Relaxed point defects in Cu2BeSiTe4 (I-4)

Each is one defect in a periodic cell, named by the atoms that it adds and removes. Nearby atoms may have rearranged, and its site needn't be the most stable one. Unless it was free, the lattice is the bulk crystal's, which may come from another functional.

Be in place of one Si atom (Be7Cu12Si5Te24, charge -1, atomic moments summing to 0.8 μB), relaxed in r2SCAN+rVV10:
48
Lattice="2.932 -8.796 -5.7439 2.932 8.796 -5.7439 8.796 -2.932 5.7439" pbc="T T T"
Cu 5.86 -0.021 -11.464
Cu 5.921 -2.921 -8.599
Be 8.761 -0.06 -8.571
Cu 5.821 2.902 -8.594
Te 4.371 -4.438 -7.241
Te 7.312 -1.358 -7.182
Te 4.417 1.355 -7.172
Si 5.868 -5.884 -5.751
Cu 8.766 -2.907 -5.766
Cu 2.954 2.906 -5.773
Cu 2.96 -2.915 -5.726
Be 5.865 -0.012 -5.718
Si 11.717 0.007 -5.735
Cu 8.764 2.895 -5.712
Si 5.867 5.848 -5.742
Te 7.269 -4.348 -4.263
Te 4.511 -1.466 -4.323
Te 10.292 -1.5 -4.261
Te 7.213 1.453 -4.312
Te 4.455 4.337 -4.262
Te 4.443 -7.369 -4.243
Te 13.145 -4.363 -4.218
Cu 8.789 -5.854 -2.881
Be 5.791 -2.912 -2.891
Cu 2.951 -0.047 -2.913
Cu 8.777 0.035 -2.901
Be 5.919 2.895 -2.894
Be 11.732 2.923 -2.857
Cu 8.795 5.858 -2.877
Be 11.752 -2.868 -2.816
Te 10.304 -10.224 -1.479
Te 7.284 -7.373 -1.496
Te 4.432 -4.372 -1.487
Te 10.306 -4.349 -1.494
Te 1.431 -1.51 -1.482
Te 7.296 -1.52 -1.515
Te 4.438 1.497 -1.517
Te 10.297 1.505 -1.487
Te 7.279 4.363 -1.481
Si 8.788 -2.939 -0.003
Cu 5.876 -0.006 -0.015
Si 8.803 2.948 -0.001
Te 10.227 -7.283 1.479
Te 7.372 -4.452 1.484
Te 4.356 -1.421 1.48
Te 10.221 -1.433 1.483
Te 7.382 1.431 1.483
Be 8.804 -0.005 2.884

Si in place of one Te atom (Be6Cu12Si7Te23, charge -2), relaxed in r2SCAN+rVV10:
48
Lattice="2.932 -8.796 -5.7439 2.932 8.796 -5.7439 8.796 -2.932 5.7439" pbc="T T T"
Cu 5.85 -2.944 -8.593
Te 7.388 -1.406 -7.259
Te 4.385 1.444 -7.264
Te 4.38 -4.484 -7.185
Si 5.865 -0.011 -5.782
Cu 2.935 -2.954 -5.735
Cu 8.788 -2.928 -5.749
Cu 2.951 2.925 -5.745
Cu 3.085 -8.623 -5.586
Si 5.679 -6.058 -5.552
Te 7.254 -4.378 -4.313
Te 13.189 -4.334 -4.279
Te 4.454 -1.504 -4.262
Te 10.317 -1.499 -4.267
Te 7.272 1.509 -4.27
Te 4.46 4.381 -4.262
Si 4.447 -7.406 -4.183
Cu 3.046 -5.991 -3.089
Be 5.768 -8.705 -3.008
Cu 8.77 -5.842 -2.887
Be 5.872 -2.988 -2.898
Be 11.75 -2.931 -2.885
Cu 2.954 0.007 -2.864
Cu 8.793 0.003 -2.879
Be 5.846 2.919 -2.861
Te 4.393 -4.422 -1.566
Te 10.325 -10.214 -1.458
Te 7.245 -7.386 -1.54
Te 10.312 -4.354 -1.495
Te 1.415 -1.468 -1.45
Te 7.272 -1.522 -1.498
Te 4.418 1.549 -1.468
Te 10.299 1.523 -1.479
Te 7.305 4.355 -1.496
Si 8.788 -8.754 -0.031
Cu 5.86 -5.852 -0.024
Si 2.975 -2.922 -0.034
Si 8.801 -2.926 -0.021
Cu 5.85 0.011 -0.012
Si 8.793 2.944 0.026
Te 10.21 -7.291 1.52
Te 7.379 -4.428 1.475
Te 4.342 -1.406 1.499
Te 10.211 -1.426 1.491
Te 7.368 1.425 1.497
Be 8.812 -5.844 2.882
Cu 5.88 -2.903 2.866
Be 8.8 0.021 2.903

Si in place of one Te atom (Be6Cu12Si7Te23, charge -1, atomic moments summing to 0.6 μB), relaxed in r2SCAN+rVV10:
48
Lattice="2.932 -8.796 -5.7439 2.932 8.796 -5.7439 8.796 -2.932 5.7439" pbc="T T T"
Cu 5.857 -2.914 -8.61
Te 4.392 -4.465 -7.214
Te 7.393 -1.411 -7.239
Te 4.37 1.401 -7.248
Cu 2.945 -2.95 -5.751
Si 5.871 -0.023 -5.755
Cu 8.797 -2.941 -5.741
Cu 2.953 2.928 -5.749
Cu 3.051 -8.574 -5.59
Si 5.723 -6.017 -5.601
Te 7.26 -4.38 -4.3
Te 13.17 -4.333 -4.288
Te 4.445 -1.51 -4.254
Te 10.311 -1.498 -4.261
Te 7.263 1.515 -4.259
Te 4.446 4.375 -4.256
Si 4.489 -7.423 -4.22
Cu 2.998 -6.05 -3.047
Be 5.774 -8.688 -2.922
Cu 8.782 -5.843 -2.89
Be 5.877 -2.976 -2.9
Be 11.728 -2.945 -2.886
Cu 2.941 0.002 -2.874
Cu 8.787 0.008 -2.882
Be 5.833 2.924 -2.851
Te 4.415 -4.423 -1.571
Te 10.312 -10.206 -1.487
Te 7.279 -7.373 -1.511
Te 10.31 -4.363 -1.492
Te 7.273 -1.519 -1.498
Te 4.409 1.526 -1.46
Te 10.307 1.516 -1.493
Te 7.297 4.362 -1.503
Te 1.415 -1.445 -1.428
Si 8.788 -8.777 -0.022
Cu 5.862 -5.851 -0.01
Si 2.944 -2.946 -0.031
Si 8.805 -2.925 -0.024
Cu 5.863 0.005 -0.004
Si 8.798 2.945 0.001
Te 10.229 -7.309 1.496
Te 7.387 -4.424 1.479
Te 4.315 -1.397 1.475
Te 10.215 -1.421 1.483
Te 7.381 1.438 1.487
Cu 5.86 -2.899 2.846
Be 8.824 -5.84 2.898
Be 8.807 0.027 2.891

Si in place of one Cu atom (Be6Cu11Si7Te24, charge +3), relaxed in r2SCAN+rVV10:
48
Lattice="2.932 -8.796 -5.7439 2.932 8.796 -5.7439 8.796 -2.932 5.7439" pbc="T T T"
Si 5.869 0.001 -11.46
Cu 5.894 -2.919 -8.62
Be 8.796 -0.079 -8.556
Cu 5.832 2.949 -8.621
Te 4.336 -4.413 -7.258
Te 7.352 -1.442 -7.182
Te 4.373 1.431 -7.222
Si 5.913 -5.81 -5.858
Cu 2.946 2.933 -5.751
Cu 8.777 -2.976 -5.716
Si 5.848 0.004 -5.723
Cu 8.789 2.927 -5.749
Si 5.917 5.817 -5.658
Si 11.645 0.013 -5.648
Te 7.288 1.507 -4.27
Te 4.463 -7.32 -4.236
Te 7.242 -4.39 -4.23
Te 13.125 -4.39 -4.232
Te 4.422 -1.507 -4.244
Te 10.259 -1.537 -4.224
Te 4.432 4.348 -4.245
Cu 8.794 -5.856 -2.881
Be 5.852 -2.909 -2.873
Cu 2.934 0.039 -2.885
Cu 8.771 0.004 -2.883
Be 5.877 2.919 -2.898
Be 11.652 2.925 -2.925
Cu 8.798 5.834 -2.869
Be 11.712 -2.868 -2.825
Te 10.285 -10.215 -1.498
Te 7.306 -7.383 -1.5
Te 10.302 -4.36 -1.507
Te 4.427 -4.339 -1.502
Te 1.458 -1.507 -1.505
Te 7.284 -1.502 -1.493
Te 4.471 1.495 -1.499
Te 10.323 1.476 -1.521
Te 7.269 4.352 -1.489
Si 8.776 2.872 -0.107
Cu 11.727 -5.842 -0.008
Si 8.799 -2.921 -0.035
Cu 5.899 0.006 0.016
Te 10.215 -7.27 1.476
Te 7.367 -4.419 1.451
Te 4.38 -1.403 1.512
Te 10.227 -1.428 1.455
Te 7.395 1.455 1.502
Be 8.869 0.011 2.81

Si in place of one Cu atom (Be6Cu11Si7Te24, charge +2, atomic moments summing to 0.6 μB), relaxed in r2SCAN+rVV10:
48
Lattice="2.932 -8.796 -5.7439 2.932 8.796 -5.7439 8.796 -2.932 5.7439" pbc="T T T"
Cu 5.912 -2.924 -8.607
Be 8.8 -0.055 -8.586
Cu 5.825 2.945 -8.626
Te 4.35 -4.414 -7.25
Te 7.375 -1.424 -7.199
Te 4.364 1.427 -7.221
Si 5.895 -5.828 -5.822
Cu 8.791 -2.961 -5.725
Si 5.859 0.004 -5.733
Si 11.624 0.066 -5.698
Cu 2.936 2.918 -5.732
Cu 8.792 2.917 -5.715
Si 5.956 5.773 -5.698
Te 4.437 -1.501 -4.255
Te 4.442 4.346 -4.252
Te 4.451 -7.335 -4.24
Te 7.259 -4.37 -4.248
Te 13.104 -4.4 -4.188
Te 10.274 -1.51 -4.243
Te 7.283 1.498 -4.248
Cu 8.793 -5.848 -2.884
Be 5.857 -2.921 -2.874
Cu 2.947 0.034 -2.888
Cu 8.782 0 -2.867
Be 5.868 2.922 -2.886
Be 11.695 2.911 -2.9
Cu 8.798 5.844 -2.863
Be 11.696 -2.874 -2.83
Te 10.187 -10.089 -1.525
Te 7.256 -7.335 -1.51
Te 4.475 -4.399 -1.507
Te 10.291 -4.347 -1.493
Te 1.57 -1.622 -1.524
Te 7.283 -1.509 -1.486
Te 4.461 1.501 -1.49
Te 10.321 1.484 -1.497
Te 7.276 4.355 -1.491
Si 8.781 2.897 -0.072
Cu 11.729 -5.838 -0.01
Si 8.787 -2.925 -0.007
Cu 5.88 -0.008 0.011
Te 10.209 -7.272 1.465
Te 7.378 -4.431 1.491
Te 4.37 -1.429 1.498
Te 10.209 -1.427 1.491
Te 7.377 1.45 1.487
Be 8.834 0.038 2.825
Si 8.779 -2.955 5.67

Si in place of one Be atom (Be5Cu12Si7Te24, charge +2), loosely relaxed in r2SCAN+rVV10:
48
Lattice="2.932 -8.796 -5.7439 2.932 8.796 -5.7439 8.796 -2.932 5.7439" pbc="T T T"
Cu 5.867 -0.001 -11.483
Cu 5.845 -2.938 -8.577
Te 4.363 1.421 -7.27
Te 4.337 -4.452 -7.228
Te 7.379 -1.427 -7.244
Si 5.802 -0.054 -5.802
Si 5.822 -5.814 -5.701
Cu 2.929 -2.937 -5.735
Cu 8.765 -2.914 -5.706
Te 4.433 -7.366 -4.255
Te 13.16 -4.361 -4.251
Te 10.31 -1.502 -4.254
Te 7.352 1.451 -4.344
Te 4.373 4.403 -4.325
Te 7.291 -4.362 -4.236
Te 4.44 -1.514 -4.249
Be 5.855 -8.779 -2.878
Cu 2.928 -5.846 -2.893
Be 5.877 -2.924 -2.876
Be 11.713 -2.95 -2.874
Cu 2.922 0.001 -2.909
Cu 8.806 -0.015 -2.856
Si 5.873 2.918 -2.872
Cu 8.79 -5.862 -2.849
Te 10.294 -10.229 -1.478
Te 7.281 -7.378 -1.486
Te 4.445 -4.354 -1.514
Te 10.306 -4.362 -1.482
Te 1.425 -1.498 -1.495
Te 7.294 -1.515 -1.485
Te 10.323 1.506 -1.503
Te 4.394 1.43 -1.407
Te 7.346 4.424 -1.41
Si 2.983 -2.894 -0.058
Si 8.793 -8.795 -0.006
Cu 5.891 -5.822 -0.025
Si 8.805 -2.938 -0.011
Cu 11.717 -0.054 -0.027
Cu 5.919 -0.025 0.041
Si 8.844 2.871 0.044
Te 10.207 -7.291 1.481
Te 7.383 -4.428 1.489
Te 4.342 -1.417 1.496
Te 10.201 -1.423 1.489
Te 7.371 1.436 1.523
Be 8.809 -5.857 2.849
Cu 5.875 -2.911 2.84
Be 8.781 -0.022 2.878

Be in place of one Cu atom (Be13Cu23Si12Te48, charge +1), relaxed in r2SCAN+rVV10:
96
Lattice="-8.796 -8.796 -5.7439 8.796 -8.796 -5.7439 5.864 -5.864 11.4878" pbc="T T T"
Te 1.47 -16.12 -9.976
Be 0.001 -14.657 -8.62
Te 1.457 -13.181 -7.262
Te 1.513 -19.023 -7.236
Te -4.361 -13.144 -7.228
Cu -2.918 -14.656 -5.755
Cu 2.922 -14.661 -5.754
Si 5.862 -11.735 -5.751
Si 0.053 -17.585 -5.737
Si -5.869 -11.72 -5.736
Si -0.047 -11.728 -5.732
Cu 8.781 -8.789 -5.737
Te 4.454 -19.096 -4.267
Te 4.436 -13.237 -4.269
Te -4.468 -10.197 -4.252
Te 1.428 -10.247 -4.278
Te 7.283 -10.232 -4.26
Te -1.414 -7.372 -4.266
Te 4.433 -7.372 -4.26
Te 1.435 -16.074 -4.238
Te -1.443 -13.23 -4.236
Cu 2.952 -17.594 -2.873
Be 5.861 -14.665 -2.875
Be 0.001 -14.65 -2.857
Cu -2.955 -11.709 -2.861
Cu 2.952 -11.723 -2.868
Cu 8.802 -11.737 -2.876
Be 0.002 -8.807 -2.887
Be 5.87 -8.785 -2.902
Cu -2.918 -5.867 -2.875
Cu 2.93 -5.86 -2.871
Be -5.875 -8.783 -2.842
Te 4.445 -21.96 -1.509
Te -1.419 -16.082 -1.488
Te 4.442 -16.083 -1.473
Te 1.439 -13.232 -1.485
Te 7.287 -13.24 -1.488
Te -1.423 -10.214 -1.492
Te 4.462 -10.195 -1.487
Te -4.433 -7.368 -1.489
Te 1.43 -7.387 -1.5
Te 7.338 -7.337 -1.523
Te -1.42 -4.349 -1.49
Cu 0.009 -17.592 -0.002
Cu 5.875 -17.597 0.006
Si -2.925 -14.66 0.001
Si 2.939 -14.653 0.007
Si 8.805 -14.654 -0.01
Cu -5.85 -11.733 -0.005
Cu 0.004 -11.727 -0.005
Cu 5.868 -11.728 0.003
Si -2.92 -8.791 -0.002
Si 2.936 -8.794 -0.001
Cu 0.01 -5.869 -0.011
Te 4.391 -19.06 1.513
Te 1.537 -16.184 1.488
Te 7.375 -16.153 1.485
Te -1.498 -13.163 1.484
Te 4.347 -13.144 1.498
Te 10.218 -13.149 1.48
Te 1.514 -10.301 1.482
Te 7.388 -10.277 1.468
Te -1.507 -7.285 1.481
Te 4.368 -7.293 1.472
Te 1.519 -4.444 1.482
Be 8.789 -17.6 2.839
Be 2.945 -17.594 2.903
Cu 0.016 -14.673 2.867
Cu 11.717 -14.669 2.867
Cu 5.863 -14.648 2.879
Be -2.925 -11.733 2.854
Be 2.922 -11.719 2.884
Be 8.812 -11.713 2.87
Cu 0.009 -8.791 2.862
Cu 5.873 -8.798 2.87
Be 2.944 -5.869 2.864
Te -1.515 -10.292 4.235
Te 4.351 -16.152 4.262
Te 10.204 -16.191 4.252
Te 1.479 -13.139 4.273
Te 7.374 -13.127 4.253
Te 4.362 -10.305 4.254
Te 10.252 -10.301 4.272
Te 1.513 -7.284 4.252
Te 4.361 -4.452 4.255
Cu 8.79 -14.659 5.733
Si 11.735 -11.772 5.732
Si -0.008 -11.675 5.736
Si 5.867 -11.715 5.749
Cu 2.945 -8.793 5.738
Cu 2.913 -14.647 5.75
Te 1.435 -10.218 7.229
Te 7.288 -10.212 7.234
Te 4.449 -7.367 7.23
Be 5.868 -8.784 8.622
Te 7.294 -7.362 10.012

Cu in place of one Be atom (Be11Cu25Si12Te48, charge -1), relaxed in r2SCAN+rVV10:
96
Lattice="-8.796 -8.796 -5.7439 8.796 -8.796 -5.7439 5.864 -5.864 11.4878" pbc="T T T"
Te 1.498 -16.166 -9.998
Cu -0.008 -14.658 -8.607
Te 1.507 -19.047 -7.255
Te -4.372 -13.142 -7.254
Te 1.492 -13.144 -7.22
Cu 2.949 -14.678 -5.766
Si 0.044 -17.604 -5.742
Si -0.049 -11.728 -5.746
Si 5.85 -11.738 -5.738
Cu -2.936 -8.801 -5.748
Cu 2.915 -8.799 -5.727
Cu 8.788 -8.799 -5.744
Te 4.461 -19.123 -4.257
Te 1.469 -16.134 -4.3
Te -1.466 -13.203 -4.298
Te 4.432 -13.245 -4.258
Te -4.46 -10.22 -4.265
Te 1.403 -10.244 -4.257
Te 7.275 -10.233 -4.258
Te -1.417 -7.386 -4.26
Te 4.446 -7.379 -4.251
Cu 2.951 -17.615 -2.884
Cu 0.002 -14.667 -2.874
Be 5.848 -14.673 -2.868
Cu -2.941 -11.723 -2.877
Cu 2.945 -11.728 -2.867
Cu 8.795 -11.745 -2.887
Be -5.878 -8.808 -2.878
Be -0.002 -8.817 -2.87
Be 5.877 -8.79 -2.861
Cu -2.921 -5.874 -2.878
Cu 2.928 -5.875 -2.871
Te 4.425 -21.942 -1.481
Te 4.42 -16.072 -1.476
Te 1.46 -13.199 -1.451
Te 7.285 -13.248 -1.495
Te -1.425 -10.237 -1.484
Te 4.446 -10.207 -1.49
Te -4.426 -7.399 -1.509
Te 1.423 -7.392 -1.488
Te 7.304 -7.389 -1.476
Te -1.431 -4.359 -1.48
Cu 5.851 -17.586 0.003
Si 8.795 -14.657 0.003
Si 2.932 -14.611 0.007
Cu 0.005 -11.733 0.022
Cu 5.869 -11.728 -0.004
Si -2.929 -8.814 -0.005
Si 2.932 -8.803 0.01
Cu 0 -5.875 -0.002
Cu 5.849 -5.856 -0.025
Si 2.927 -2.937 -0.004
Te 4.342 -19.019 1.493
Te 1.517 -16.156 1.472
Te 7.379 -16.17 1.487
Te -1.522 -13.181 1.479
Te 4.375 -13.146 1.508
Te 10.206 -13.145 1.487
Te 1.508 -10.295 1.511
Te 7.376 -10.292 1.484
Te -1.523 -7.295 1.485
Te 4.36 -7.294 1.481
Te 1.517 -4.457 1.479
Be 2.921 -17.576 2.863
Be 8.783 -17.604 2.882
Cu -0.002 -14.67 2.869
Cu 5.884 -14.657 2.871
Cu 11.699 -14.648 2.891
Be -2.924 -11.754 2.868
Be 2.926 -11.741 2.878
Be 8.789 -11.713 2.873
Cu -0.019 -8.792 2.886
Cu 5.841 -8.804 2.888
Be 2.943 -5.87 2.872
Te 4.357 -16.15 4.227
Te 10.202 -16.177 4.269
Te 1.492 -13.157 4.258
Te 7.38 -13.143 4.262
Te -1.521 -10.318 4.264
Te 4.334 -10.323 4.265
Te 10.219 -10.297 4.259
Te 1.502 -7.28 4.257
Te 7.33 -7.331 4.299
Te 4.372 -4.467 4.261
Si -0.007 -11.735 5.748
Si 5.857 -11.734 5.742
Si 11.715 -11.721 5.749
Cu 2.947 -2.946 5.733
Cu 2.92 -8.796 5.752
Cu 8.778 -8.809 5.767
Si 5.855 -5.922 5.753
Te 1.411 -10.233 7.238
Te 7.264 -10.244 7.248
Te 4.405 -7.373 7.268
Be 5.847 -8.801 8.621
Te 7.28 -7.381 9.999
